Relaxed point defects in Ag4CdGe2S7 (Cc)

Each is one defect in a periodic cell, named by the atoms that it adds and removes. Nearby atoms may have rearranged, and its site needn't be the most stable one. Unless it was free, the lattice is the bulk crystal's, which may come from another functional.

One S vacancy (Ag24Cd6Ge12S41, charge +2), loosely relaxed in r2SCAN:
83
Lattice="-0.6033 0 10.5685 8.7842 -10.2547 -0.011 8.7842 10.2547 -0.011" pbc="T T T"
Ag 8.785 4.217 0.007
S 11.634 -5.792 0.333
S 2.797 -2.374 0.272
S 11.626 1.116 0.254
Ag 3.953 2.133 0.504
Ag 12.57 -1.188 0.741
Ag 12.571 5.579 0.701
S 6.798 -1.274 1.075
S 15.602 2.123 1.054
S 6.772 5.585 1.107
S 10.626 -2.588 1.592
S 1.951 0.879 1.604
Cd 7.384 8.043 1.612
Cd 7.409 -5.716 1.666
Cd 7.553 1.111 1.68
S 10.626 4.284 1.708
Ge 11.079 -4.664 2.131
Ge 2.314 -1.258 2.082
Ge 11.144 2.184 2.102
S 5.505 2.437 2.52
S 5.45 -4.398 2.623
S 14.216 -0.958 2.621
Ge 5.985 -2.266 2.888
Ge 14.798 1.172 2.891
Ge 5.959 4.599 2.923
S 9.535 1.096 3.206
S 9.384 8.083 3.171
S 9.398 -5.618 3.251
Ag 9.901 -8.194 3.616
S 12.929 2.272 3.63
S 12.865 -4.597 3.664
Ag 9.921 -1.548 3.694
S 4.056 -1.28 3.662
Ag 9.686 5.54 3.658
Ag 4.035 1.172 4.116
S 7.563 -8.82 4.479
S 7.482 -1.752 4.464
S 7.389 4.811 4.61
Ag 13.337 -2.253 4.714
Ag 13.342 4.601 4.738
Ag 8.968 2.928 4.792
Ag 8.548 -4.004 5.091
Ag 8.446 9.43 5.17
S 11.295 5.727 5.622
S 11.361 -1.036 5.658
S 2.625 2.39 5.676
Ag 12.12 -5.447 5.928
Ag 12.29 1.337 5.91
Ag 3.469 -2.215 5.98
S 6.493 -5.525 6.37
S 15.256 -2.181 6.367
Cd 7.113 -7.972 6.851
S 1.531 -0.865 6.887
S 10.261 2.543 6.885
S 10.225 -4.189 6.975
Cd 7.371 -2.022 6.952
Cd 7.098 5.675 7.04
Ge 1.92 1.227 7.385
Ge 10.756 4.614 7.427
Ge 10.827 -2.119 7.473
S 13.937 0.993 7.814
S 5.112 -2.526 7.869
S 4.969 4.441 7.923
Ge 5.601 -4.68 8.224
Ge 14.47 -1.132 8.166
S 9.073 -8.012 8.476
S 9.082 -1.165 8.533
S 9.09 5.591 8.561
Ag 9.432 8.169 8.833
S 3.759 0.942 8.876
Ag 9.46 1.383 8.878
Ag 9.447 -5.462 8.955
S 12.576 -2.153 8.996
S 12.521 4.53 8.982
Ge 5.172 2.664 9.16
S 7.136 -4.869 9.827
S 7.148 2.018 9.813
S 7.193 8.875 9.791
Ag 13.005 -4.462 10.036
Ag 4.305 -1.376 10.034
Ag 13.112 2.163 9.962
Ag 8.244 -9.424 10.463
Ag 8.157 -2.651 10.472

One S vacancy (Ag24Cd6Ge12S41, charge -2), loosely relaxed in r2SCAN:
83
Lattice="-0.6033 0 10.5685 8.7842 -10.2547 -0.011 8.7842 10.2547 -0.011" pbc="T T T"
S 11.647 -5.719 0.307
S 2.72 -2.365 0.292
S 11.658 1.099 0.316
Ag 12.592 -1.245 0.626
Ag 12.617 5.629 0.61
S 15.535 2.17 1.016
S 6.807 -1.225 1.121
S 6.74 5.595 1.095
Ag 3.521 2.382 1.403
S 1.716 0.779 1.525
Cd 7.485 1.277 1.516
Cd 7.431 -5.669 1.587
S 10.682 4.314 1.635
Cd 7.417 8.011 1.625
S 10.638 -2.513 1.671
Ge 11.106 -4.611 2.121
Ge 2.307 -1.249 2.131
Ge 11.08 2.208 2.108
S 5.447 -4.368 2.558
S 14.222 -0.949 2.564
Ge 14.731 1.199 2.846
S 5.563 2.458 2.751
Ge 5.968 -2.224 2.924
Ge 5.994 4.631 2.953
S 9.416 -5.65 3.167
S 9.393 1.27 3.226
S 9.394 8.043 3.211
Ag 9.902 -8.271 3.595
Ag 9.7 -1.281 3.632
S 12.858 2.248 3.648
Ag 9.845 5.497 3.626
S 12.861 -4.6 3.706
S 4.096 -1.114 3.651
S 7.48 -8.752 4.416
S 7.533 4.948 4.519
S 7.477 -2.122 4.551
Ag 13.351 4.587 4.632
Ag 13.363 -2.258 4.687
Ag 4.505 1.308 4.999
Ag 8.457 9.555 5.134
Ag 8.528 -4.346 5.218
Ag 8.399 2.651 5.237
S 11.321 -1.121 5.587
S 11.394 5.796 5.598
S 2.363 2.295 5.705
Ag 12.255 1.227 5.9
Ag 3.362 -2.016 5.975
Ag 3.542 4.469 5.981
S 6.455 -5.589 6.331
S 15.269 -2.152 6.339
S 6.539 1.317 6.428
Cd 7.096 -8.069 6.858
S 10.368 -4.33 6.931
Cd 7.119 -1.044 6.886
S 1.424 -0.782 6.865
S 10.353 2.583 6.878
Cd 7.087 5.652 6.978
Ge 10.781 -2.235 7.398
Ge 10.808 4.668 7.372
S 5.143 -2.435 7.798
S 13.87 0.923 7.829
Ge 2.214 1.204 7.77
S 5.2 4.318 7.849
Ge 5.685 -4.574 8.141
Ge 14.418 -1.207 8.154
Ge 5.408 2.01 8.423
S 8.933 -8.048 8.473
S 9.115 -1.213 8.481
S 9.151 5.65 8.485
Ag 9.453 -5.62 8.846
Ag 9.452 8.211 8.763
S 12.556 -2.28 8.946
Ag 9.516 1.351 8.854
S 12.6 4.605 8.918
S 7.19 -4.755 9.773
S 7.354 2.107 9.826
Ag 4.32 5.509 9.847
S 7.151 8.772 9.77
Ag 13.042 2.254 9.903
Ag 4.377 -1.793 10.106
Ag 8.056 -9.442 10.318
Ag 8.217 -2.561 10.48
Ag 8.198 4.336 10.51

One S vacancy (Ag24Cd6Ge12S41, charge +1, atomic moments summing to 0.7 μB), loosely relaxed in r2SCAN:
83
Lattice="-0.6033 0 10.5685 8.7842 -10.2547 -0.011 8.7842 10.2547 -0.011" pbc="T T T"
S 11.649 -5.79 0.343
S 2.807 -2.392 0.296
S 11.626 1.107 0.25
Ag 3.869 2.076 0.628
Ag 12.594 5.565 0.707
Ag 12.559 -1.191 0.752
S 15.608 2.122 1.049
S 6.779 -1.253 1.075
S 6.763 5.54 1.085
S 10.609 -2.574 1.606
S 1.885 0.848 1.641
Cd 7.575 1.165 1.58
Cd 7.375 7.991 1.598
Cd 7.428 -5.711 1.651
S 10.624 4.28 1.681
Ge 11.078 -4.656 2.121
Ge 2.289 -1.276 2.096
Ge 11.141 2.185 2.088
S 5.477 -4.389 2.629
S 14.227 -0.972 2.624
S 5.551 2.406 2.606
Ge 5.961 -2.241 2.879
Ge 14.794 1.167 2.883
Ge 5.955 4.578 2.922
S 9.513 1.119 3.186
S 9.363 8.053 3.186
S 9.401 -5.608 3.259
S 12.923 2.269 3.621
Ag 9.715 5.537 3.63
Ag 9.924 -8.201 3.669
S 12.854 -4.602 3.658
Ag 9.884 -1.497 3.688
S 4.034 -1.278 3.682
Ag 4.078 1.174 4.206
S 7.552 -8.802 4.469
S 7.457 -1.734 4.464
S 7.405 4.855 4.583
Ag 13.33 -2.282 4.726
Ag 13.35 4.593 4.73
Ag 8.894 2.915 4.801
Ag 8.531 -3.997 5.09
Ag 8.436 9.45 5.157
S 11.355 -1.041 5.647
S 11.311 5.731 5.611
S 2.619 2.402 5.696
Ag 12.146 -5.437 5.937
Ag 12.301 1.328 5.903
Ag 3.455 -2.195 6.013
S 6.499 -5.532 6.368
S 15.261 -2.17 6.357
Cd 7.153 -7.983 6.865
S 1.498 -0.865 6.873
S 10.274 2.546 6.859
S 10.211 -4.189 6.973
Cd 7.345 -1.983 6.951
Cd 7.121 5.68 7.04
Ge 2 1.202 7.427
Ge 10.761 4.617 7.411
Ge 10.814 -2.122 7.466
S 13.949 0.988 7.809
S 5.061 4.441 7.804
S 5.108 -2.527 7.899
Ge 5.598 -4.683 8.218
Ge 14.462 -1.147 8.159
S 9.106 -8.032 8.485
S 9.078 -1.154 8.525
S 9.114 5.582 8.567
S 3.814 0.969 8.818
Ag 9.465 8.166 8.84
Ag 9.455 1.402 8.86
Ag 9.474 -5.486 8.957
S 12.56 -2.15 8.997
S 12.525 4.513 8.976
Ge 5.114 2.855 9.395
S 7.142 1.951 9.738
S 7.147 -4.854 9.81
S 7.189 8.852 9.782
Ag 13.019 -4.512 9.923
Ag 4.263 -1.267 10.034
Ag 13.114 2.152 9.959
Ag 8.234 -9.44 10.441
Ag 8.137 -2.627 10.482
Ag 8.177 4.123 10.539

One S vacancy (Ag24Cd6Ge12S41, charge -1, atomic moments summing to 0.7 μB), loosely relaxed in r2SCAN:
83
Lattice="-0.6033 0 10.5685 8.7842 -10.2547 -0.011 8.7842 10.2547 -0.011" pbc="T T T"
S 11.662 -5.709 0.318
S 2.699 -2.404 0.326
S 11.618 1.098 0.3
Ag 12.597 -1.228 0.625
Ag 12.614 5.583 0.621
S 6.801 -1.258 1.113
S 15.561 2.165 1.052
S 6.777 5.591 1.088
Ag 3.51 2.394 1.417
S 1.75 0.761 1.511
Cd 7.455 1.232 1.521
Cd 7.408 -5.65 1.606
S 10.637 4.291 1.599
Cd 7.443 8.009 1.631
S 10.635 -2.499 1.658
Ge 11.114 -4.587 2.119
Ge 11.07 2.199 2.109
Ge 2.31 -1.265 2.153
S 5.426 -4.37 2.586
S 14.234 -0.958 2.556
S 5.571 2.478 2.73
Ge 5.973 -2.23 2.933
Ge 14.744 1.183 2.876
Ge 6.006 4.646 2.943
S 9.41 -5.603 3.174
S 9.37 1.261 3.214
S 9.4 8.049 3.255
Ag 9.786 -8.171 3.454
Ag 9.718 -1.287 3.641
Ag 9.849 5.485 3.602
S 12.878 -4.573 3.689
S 4.102 -1.111 3.655
S 12.856 2.232 3.653
S 7.499 -8.816 4.466
S 7.537 4.94 4.523
S 7.475 -2.082 4.562
Ag 13.379 -2.223 4.69
Ag 13.356 4.566 4.67
Ag 4.521 1.319 4.902
Ag 8.514 -4.302 5.233
Ag 8.391 2.641 5.234
Ag 8.49 9.482 5.223
S 11.337 -1.096 5.594
S 2.377 2.34 5.555
S 11.371 5.762 5.606
Ag 12.307 -5.718 5.944
Ag 3.434 -2.096 5.947
Ag 12.259 1.254 5.954
S 6.482 -5.611 6.345
S 15.285 -2.17 6.358
S 6.46 1.312 6.433
Cd 7.179 -8.056 6.903
S 10.362 -4.3 6.931
Cd 7.104 -1.053 6.916
S 1.57 -0.761 6.911
S 10.306 2.562 6.914
Cd 7.085 5.62 6.975
Ge 10.786 -2.205 7.402
Ge 10.786 4.647 7.393
Ge 2.242 1.302 7.551
S 5.146 -2.461 7.822
S 13.937 0.949 7.843
S 5.14 4.33 7.845
Ge 5.684 -4.605 8.15
Ge 14.441 -1.196 8.167
Ge 5.279 2.054 8.312
S 9.103 -8.03 8.485
S 9.11 -1.193 8.486
S 9.132 5.654 8.501
Ag 9.487 8.226 8.773
Ag 9.48 -5.555 8.874
S 12.573 -2.264 8.945
Ag 9.397 1.404 8.921
S 12.594 4.574 8.92
S 7.192 -4.795 9.779
S 7.137 2.043 9.782
S 7.185 8.796 9.776
Ag 4.333 5.553 9.883
Ag 13.054 2.215 9.953
Ag 4.353 -1.855 10.129
Ag 8.096 -9.416 10.306
Ag 8.16 4.218 10.45
Ag 8.224 -2.591 10.455

One Ag vacancy (Ag23Cd6Ge12S42, charge -1), relaxed in r2SCAN:
83
Lattice="-0.6033 0 10.5685 8.7842 -10.2547 -0.011 8.7842 10.2547 -0.011" pbc="T T T"
S 2.863 -2.341 0.344
S 11.64 1.085 0.314
S 11.681 -5.967 0.477
Ag 12.563 -1.274 0.673
Ag 12.563 5.57 0.686
S 6.756 -1.245 1.089
S 15.576 2.147 1.062
S 6.739 5.584 1.086
Cd 7.438 -5.671 1.636
S 10.618 -2.59 1.639
S 2.039 0.921 1.579
S 10.589 4.273 1.617
Cd 7.407 7.991 1.639
Cd 7.295 1.227 1.653
Ge 11.097 -4.689 2.122
Ge 2.303 -1.164 2.113
Ge 11.059 2.187 2.112
S 5.304 2.513 2.48
S 5.447 -4.386 2.587
S 14.217 -0.949 2.584
Ge 5.944 -2.235 2.909
Ge 14.75 1.19 2.889
Ge 5.933 4.572 2.912
S 9.39 -5.624 3.247
S 9.361 1.2 3.185
S 9.409 8.066 3.196
Ag 9.801 -8.23 3.513
Ag 9.763 -1.365 3.621
Ag 9.781 5.497 3.612
S 12.867 -4.561 3.693
S 4.081 -1.182 3.701
S 12.853 2.246 3.654
S 7.494 -8.798 4.495
S 7.471 -2.014 4.52
S 7.478 4.866 4.509
Ag 4.606 1.255 4.6
Ag 13.358 -2.231 4.703
Ag 13.354 4.595 4.684
Ag 8.491 -4.23 5.208
Ag 8.479 2.63 5.164
Ag 8.487 9.479 5.159
S 11.318 -1.099 5.616
S 2.537 2.311 5.572
S 11.333 5.748 5.607
Ag 12.26 1.254 5.948
Ag 12.235 -5.597 5.955
Ag 3.483 -2.156 5.986
S 6.471 1.288 6.349
S 6.469 -5.58 6.373
S 15.27 -2.141 6.372
Cd 7.141 -8.011 6.927
Cd 7.091 -1.141 6.916
S 1.516 -0.858 6.929
S 10.307 2.557 6.924
Cd 7.097 5.662 6.923
S 10.29 -4.297 6.98
Ge 10.774 -2.206 7.425
Ge 2.053 1.227 7.41
Ge 10.781 4.645 7.413
S 5.139 -2.456 7.902
S 13.916 0.967 7.853
S 5.12 4.385 7.877
Ge 5.675 -4.595 8.201
Ge 14.451 -1.168 8.195
Ge 5.607 2.228 8.182
S 9.129 -8.028 8.465
S 9.086 -1.202 8.502
S 9.095 5.635 8.503
Ag 9.45 1.37 8.924
Ag 9.474 8.22 8.942
S 12.576 -2.264 8.957
S 3.741 1.233 9.002
S 12.569 4.595 8.956
Ag 9.627 -5.479 9.078
S 7.215 -4.855 9.788
S 7.141 1.976 9.785
S 7.182 8.897 9.825
Ag 12.933 -4.667 10.007
Ag 4.228 -1.088 9.976
Ag 13.06 2.247 9.974
Ag 8.334 -9.434 10.501
Ag 8.158 -2.606 10.486
Ag 8.12 4.215 10.459

One Cd vacancy (Ag24Cd5Ge12S42, charge -2), relaxed in r2SCAN:
83
Lattice="-0.6033 0 10.5685 8.7842 -10.2547 -0.011 8.7842 10.2547 -0.011" pbc="T T T"
Ag 8.618 -2.474 -0.011
S 11.649 -5.79 0.347
S 2.878 -2.327 0.319
S 11.643 1.114 0.308
Ag 12.517 -1.236 0.69
Ag 12.575 5.574 0.704
Ag 3.969 2.155 0.755
S 15.584 2.148 1.079
S 6.787 5.567 1.095
S 6.796 -1.102 1.166
Cd 7.399 -5.654 1.63
S 10.586 -2.569 1.643
S 1.897 0.859 1.613
S 10.615 4.263 1.599
Cd 7.399 7.968 1.653
Ge 11.092 -4.645 2.13
Ge 2.344 -1.23 2.138
Ge 10.998 2.153 2.145
S 5.708 2.4 2.518
S 5.443 -4.378 2.613
S 14.222 -0.954 2.585
Ge 6.005 -2.21 2.852
Ge 14.745 1.189 2.909
Ge 5.973 4.51 2.899
S 9.314 1.239 3.14
S 9.398 -5.656 3.202
S 9.419 8.039 3.198
Ag 9.698 -1.212 3.542
Ag 9.806 -8.222 3.592
S 12.881 -4.587 3.647
Ag 9.769 5.436 3.593
S 4.092 -1.194 3.693
S 12.883 2.254 3.661
S 7.507 -8.844 4.514
S 7.482 -2.071 4.536
Ag 4.601 1.318 4.507
S 7.473 4.88 4.53
Ag 13.318 -2.233 4.698
Ag 13.345 4.593 4.698
Ag 8.528 2.61 5.112
Ag 8.508 -4.269 5.192
Ag 8.5 9.432 5.173
S 11.285 -1.097 5.599
S 2.558 2.307 5.596
S 11.304 5.721 5.615
Ag 12.271 -5.59 5.919
Ag 12.217 1.263 5.932
Ag 3.502 -2.194 5.968
S 6.461 1.289 6.307
S 6.47 -5.578 6.386
S 15.243 -2.146 6.367
Cd 7.098 -8.018 6.917
S 10.323 -4.287 6.949
Cd 7.117 -1.114 6.895
S 1.526 -0.888 6.936
Cd 7.106 5.663 6.929
S 10.273 2.525 6.997
Ge 10.757 -2.182 7.423
Ge 2.028 1.202 7.412
Ge 10.755 4.619 7.425
S 5.143 -2.436 7.89
S 13.893 0.965 7.864
S 5.129 4.367 7.85
Ge 5.667 -4.572 8.204
Ge 14.427 -1.172 8.193
Ge 5.72 2.225 8.184
S 9.098 -8.057 8.468
S 9.082 -1.192 8.517
S 9.078 5.602 8.538
Ag 9.492 -5.501 8.943
S 3.77 1.183 8.925
Ag 9.46 8.175 8.93
S 12.561 -2.249 8.969
S 12.569 4.612 8.955
Ag 9.265 1.491 9.065
S 7.201 -4.797 9.803
S 7.165 8.851 9.815
S 6.95 1.869 9.936
Ag 13.055 2.276 9.997
Ag 4.285 5.617 9.984
Ag 4.335 -1.121 10.077
Ag 8.14 4.012 10.445
Ag 8.223 -9.449 10.464

One Cd vacancy (Ag24Cd5Ge12S42, charge -1, atomic moments summing to 0.8 μB), relaxed in r2SCAN:
83
Lattice="-0.6033 0 10.5685 8.7842 -10.2547 -0.011 8.7842 10.2547 -0.011" pbc="T T T"
Ag 8.609 -2.46 -0.001
S 2.893 -2.326 0.332
S 11.643 1.115 0.294
S 11.676 -5.747 0.352
Ag 12.523 -1.231 0.683
Ag 3.951 2.196 0.719
Ag 12.538 5.571 0.722
S 15.583 2.149 1.073
S 6.801 5.564 1.102
S 6.781 -1.099 1.169
Cd 7.401 -5.656 1.63
S 10.582 -2.548 1.646
S 1.911 0.858 1.608
S 10.588 4.252 1.617
Cd 7.397 7.979 1.636
Ge 11.033 2.146 2.14
Ge 11.101 -4.627 2.153
Ge 2.343 -1.231 2.154
S 5.653 2.41 2.513
S 5.436 -4.381 2.61
S 14.22 -0.953 2.578
Ge 5.99 -2.214 2.854
Ge 14.755 1.186 2.905
Ge 5.971 4.525 2.901
S 9.302 1.221 3.083
S 9.404 -5.646 3.206
S 9.407 8.047 3.199
Ag 9.827 -8.209 3.579
Ag 9.685 -1.214 3.567
Ag 9.757 5.47 3.593
S 12.885 -4.579 3.673
S 4.093 -1.182 3.703
S 12.882 2.244 3.666
S 7.519 -8.838 4.504
S 7.48 -2.078 4.533
Ag 4.615 1.353 4.533
S 7.488 4.807 4.533
Ag 13.328 -2.222 4.692
Ag 13.354 4.588 4.697
Ag 8.564 2.552 5.08
Ag 8.502 -4.272 5.209
Ag 8.491 9.435 5.188
S 11.283 -1.105 5.595
S 2.553 2.294 5.601
S 11.31 5.713 5.607
Ag 12.246 -5.605 5.933
Ag 12.201 1.248 5.943
Ag 3.493 -2.205 5.965
S 6.462 1.284 6.313
S 6.47 -5.579 6.388
S 15.244 -2.145 6.36
Cd 7.098 -8.021 6.907
Cd 7.111 -1.127 6.899
S 1.524 -0.898 6.943
Cd 7.105 5.668 6.915
S 10.32 -4.283 6.964
S 10.263 2.526 6.993
Ge 10.752 -2.176 7.434
Ge 2.009 1.196 7.421
Ge 10.769 4.622 7.424
S 5.131 4.372 7.848
S 5.138 -2.442 7.887
S 13.894 0.965 7.856
Ge 5.672 -4.576 8.211
Ge 14.43 -1.171 8.188
Ge 5.715 2.232 8.187
S 9.087 -8.061 8.479
S 9.073 -1.185 8.522
S 9.08 5.6 8.526
Ag 9.49 -5.529 8.947
S 3.763 1.177 8.928
Ag 9.487 8.156 8.941
S 12.56 -2.245 8.965
Ag 9.262 1.481 9.047
S 12.568 4.612 8.963
S 7.208 -4.785 9.812
S 7.177 8.848 9.799
S 6.953 1.88 9.936
Ag 13.062 2.271 9.985
Ag 4.315 5.639 9.977
Ag 4.348 -1.133 10.055
Ag 8.158 4.021 10.419
Ag 8.216 -9.455 10.481

One Ge vacancy (Ag24Cd6Ge11S42, charge -4), loosely relaxed in r2SCAN:
83
Lattice="-0.6033 0 10.5685 8.7842 -10.2547 -0.011 8.7842 10.2547 -0.011" pbc="T T T"
S 11.703 -5.757 0.339
S 2.862 -2.337 0.328
S 11.69 1.113 0.287
Ag 3.923 2.079 0.543
Ag 12.554 5.562 0.65
Ag 12.53 -1.257 0.698
S 6.703 -1.223 1.107
S 15.573 2.137 1.061
S 6.748 5.552 1.093
Cd 7.426 -5.669 1.61
Cd 7.555 1.317 1.57
S 10.592 4.273 1.604
Cd 7.382 7.936 1.622
S 10.575 -2.563 1.656
S 1.872 0.855 1.653
Ge 11.106 -4.653 2.115
Ge 2.32 -1.241 2.14
Ge 11.096 2.188 2.099
S 5.421 -4.43 2.564
S 14.221 -0.966 2.604
S 5.417 2.449 2.613
Ge 5.959 -2.27 2.891
Ge 14.748 1.177 2.891
Ge 5.97 4.562 2.928
S 9.411 -5.692 3.171
S 9.388 8.025 3.188
S 9.469 1.222 3.264
Ag 9.773 5.42 3.642
Ag 9.878 -8.301 3.706
S 12.846 -4.617 3.686
Ag 9.679 -1.355 3.66
S 4.074 -1.202 3.696
S 12.883 2.249 3.663
S 7.488 -8.784 4.487
S 7.435 -2.15 4.538
S 7.481 4.874 4.53
Ag 13.339 -2.324 4.734
Ag 13.35 4.6 4.691
Ag 4.614 1.171 4.835
Ag 8.516 9.5 5.13
Ag 8.517 -4.326 5.159
Ag 8.345 2.497 5.214
S 11.328 -1.107 5.603
S 11.343 5.768 5.617
S 2.513 2.347 5.684
Ag 12.438 -5.534 6.045
Ag 12.188 1.274 5.956
Ag 3.517 -2.113 6.062
S 15.29 -2.079 6.345
S 6.515 1.337 6.34
S 6.469 -5.588 6.38
Cd 7.13 -8.02 6.922
S 10.315 -4.285 6.912
S 1.477 -0.859 6.92
Cd 7.09 -0.906 6.882
S 10.283 2.559 6.972
Cd 6.938 5.658 7
Ge 10.752 -2.195 7.429
Ge 10.747 4.647 7.411
Ge 2.096 1.198 7.534
S 13.903 0.978 7.839
S 5.208 -2.419 7.927
S 5.194 4.312 7.876
Ge 5.69 -4.548 8.197
Ge 14.429 -1.167 8.169
S 9.061 -8.052 8.491
S 9.108 -1.177 8.505
S 9.09 5.615 8.515
S 3.855 1.255 8.83
Ag 9.558 -5.514 8.929
S 12.593 4.622 8.933
Ag 9.469 8.15 8.894
S 12.557 -2.204 8.962
Ag 9.257 1.5 9.043
S 7.234 -4.816 9.793
S 6.967 1.861 9.813
Ag 4.346 5.519 9.807
S 7.161 8.866 9.806
Ag 13.079 2.304 9.935
Ag 4.158 -0.898 9.996
Ag 8.139 3.927 10.393
Ag 8.256 -9.452 10.456
Ag 8.076 -2.487 10.481

One Ge vacancy (Ag24Cd6Ge11S42, charge -3, atomic moments summing to 0.7 μB), loosely relaxed in r2SCAN:
83
Lattice="-0.6033 0 10.5685 8.7842 -10.2547 -0.011 8.7842 10.2547 -0.011" pbc="T T T"
S 11.688 1.13 0.253
S 11.72 -5.797 0.35
S 2.894 -2.324 0.359
Ag 3.981 2.048 0.516
Ag 12.52 -1.243 0.683
Ag 12.55 5.565 0.654
S 6.704 -1.235 1.119
S 15.582 2.148 1.066
S 6.736 5.55 1.087
Cd 7.53 1.284 1.511
Cd 7.414 -5.646 1.6
S 1.889 0.865 1.633
S 10.581 4.279 1.603
Cd 7.383 7.942 1.638
S 10.593 -2.569 1.679
Ge 11.113 -4.667 2.112
Ge 11.094 2.19 2.071
Ge 2.323 -1.223 2.158
S 5.416 -4.399 2.575
S 14.209 -0.967 2.596
S 5.435 2.429 2.631
Ge 5.945 -2.242 2.927
Ge 14.728 1.179 2.88
Ge 5.953 4.558 2.918
S 9.41 -5.691 3.165
S 9.46 1.186 3.203
S 9.398 8.02 3.192
S 12.866 2.257 3.648
Ag 9.807 -8.316 3.65
S 12.832 -4.656 3.711
Ag 9.648 -1.396 3.689
S 4.07 -1.159 3.73
Ag 9.779 5.407 3.662
S 7.453 -8.796 4.494
S 7.47 4.907 4.508
S 7.396 -2.13 4.604
Ag 4.597 -5.64 4.697
Ag 13.377 -2.359 4.727
Ag 4.607 1.342 4.988
Ag 8.484 2.586 5.14
Ag 8.491 9.489 5.11
Ag 8.541 -4.316 5.152
S 11.348 -1.145 5.588
S 11.365 5.764 5.606
S 2.402 2.308 5.661
Ag 12.198 1.242 5.926
Ag 3.473 -2.106 6.085
Ag 3.586 4.546 6.095
S 6.631 1.415 6.279
S 6.487 -5.577 6.377
S 15.299 -2.117 6.358
Cd 7.096 -8.02 6.922
S 10.343 -4.319 6.918
S 1.425 -0.884 6.926
Cd 7.039 -0.879 6.964
S 10.326 2.555 6.991
Cd 7.016 5.642 6.99
Ge 10.761 -2.215 7.416
Ge 10.789 4.651 7.407
Ge 2.024 1.166 7.534
S 13.887 0.95 7.84
S 5.226 4.274 7.844
S 5.173 -2.396 7.953
Ge 5.71 -4.53 8.191
Ge 14.433 -1.187 8.174
S 9.029 -8.064 8.506
S 9.106 -1.193 8.503
S 9.131 5.639 8.505
S 3.826 1.253 8.772
Ag 9.587 -5.558 8.941
S 12.613 4.641 8.94
S 12.562 -2.253 8.962
Ag 9.193 1.476 9.009
Ag 9.503 8.167 8.951
S 7.252 -4.807 9.782
S 6.943 1.975 9.755
Ag 4.361 5.476 9.777
S 7.16 8.853 9.818
Ag 13.108 2.317 9.936
Ag 4.133 -0.813 10.044
Ag 8.132 4.025 10.37
Ag 8.246 -9.465 10.467
Ag 8.095 -2.485 10.517

One interstitial S atom (Ag24Cd6Ge12S43, charge -2), loosely relaxed in r2SCAN:
85
Lattice="-0.6033 0 10.5685 8.7842 -10.2547 -0.011 8.7842 10.2547 -0.011" pbc="T T T"
S 11.351 -5.644 0.212
Ag 12.2 -1.447 0.293
S 11.756 1.048 0.338
S 2.682 -2.419 0.373
Ag 12.606 5.555 0.549
Ag 3.734 2.452 0.806
S 6.368 -1.049 1.102
S 6.828 -8.052 1.181
S 8.566 -3.391 1.155
S 6.819 5.523 1.292
S 10.669 4.214 1.574
Cd 7.376 -5.614 1.705
S 1.875 0.865 1.681
Cd 7.44 1.155 1.715
Cd 7.298 8.004 1.659
Ge 10.424 -4.403 1.82
Ge 11.159 2.145 2.146
Ge 2.258 -1.239 2.17
S 11.616 -2.642 2.321
S 14.196 -0.85 2.542
S 5.305 -4.334 2.562
S 5.504 2.456 2.624
Ge 5.84 -2.194 2.882
Ge 14.834 1.194 2.985
S 9.46 1.153 3.22
Ge 6.054 4.558 3.211
S 9.327 8.062 3.224
S 9.453 -5.736 3.357
Ag 9.778 -1.367 3.386
Ag 9.907 5.562 3.475
Ag 9.801 -8.292 3.715
S 12.891 2.259 3.702
S 3.96 -1.283 3.817
S 13.083 -4.843 4.087
S 7.486 -1.936 4.391
Ag 13.641 -2.44 4.583
Ag 4.498 1.13 4.554
S 7.787 4.638 4.611
Ag 13.057 4.679 4.557
S 7.49 -8.822 4.665
Ag 8.418 -4.202 5.074
Ag 8.627 9.507 5.215
Ag 8.394 2.28 5.307
S 11.598 -1.124 5.401
S 2.593 2.298 5.695
S 11.202 5.897 5.67
Ag 12.274 1.225 5.994
S 6.323 -5.54 6.09
Ag 3.684 -2.226 6.238
Ag 12.257 -5.667 6.316
S 6.331 1.195 6.401
S 6.632 8.148 6.402
S 10.257 -4.19 6.846
Cd 7.12 -1.232 6.809
Cd 7.044 5.638 6.815
S 10.333 2.554 6.906
S 1.632 -0.93 7.005
Cd 7.125 -7.791 7.063
Ge 10.958 -2.136 7.18
Ge 10.679 4.665 7.393
Ge 2.024 1.179 7.472
S 13.95 0.997 7.885
Ge 5.634 -4.764 8.046
S 5.351 -2.539 8.086
S 9.333 -0.848 8.063
S 5.221 4.374 8.124
Ge 14.498 -1.143 8.173
Ge 5.658 2.2 8.271
S 9.168 -8.043 8.521
S 8.982 5.561 8.532
S 12.649 -2.348 8.798
Ag 9.181 -5.087 8.856
S 12.464 4.581 8.851
Ag 9.366 8.091 8.862
S 3.745 1.23 9.083
Ag 9.589 1.699 9.1
S 6.916 -5.797 9.455
S 7.211 1.854 9.827
Ag 8.662 -2.209 9.851
Ag 3.971 -1.183 9.899
S 7.172 8.91 9.855
Ag 13.149 2.276 10.009
Ag 4.24 5.401 10.375
Ag 8.186 -9.347 10.501
Ag 8.091 4.152 10.537
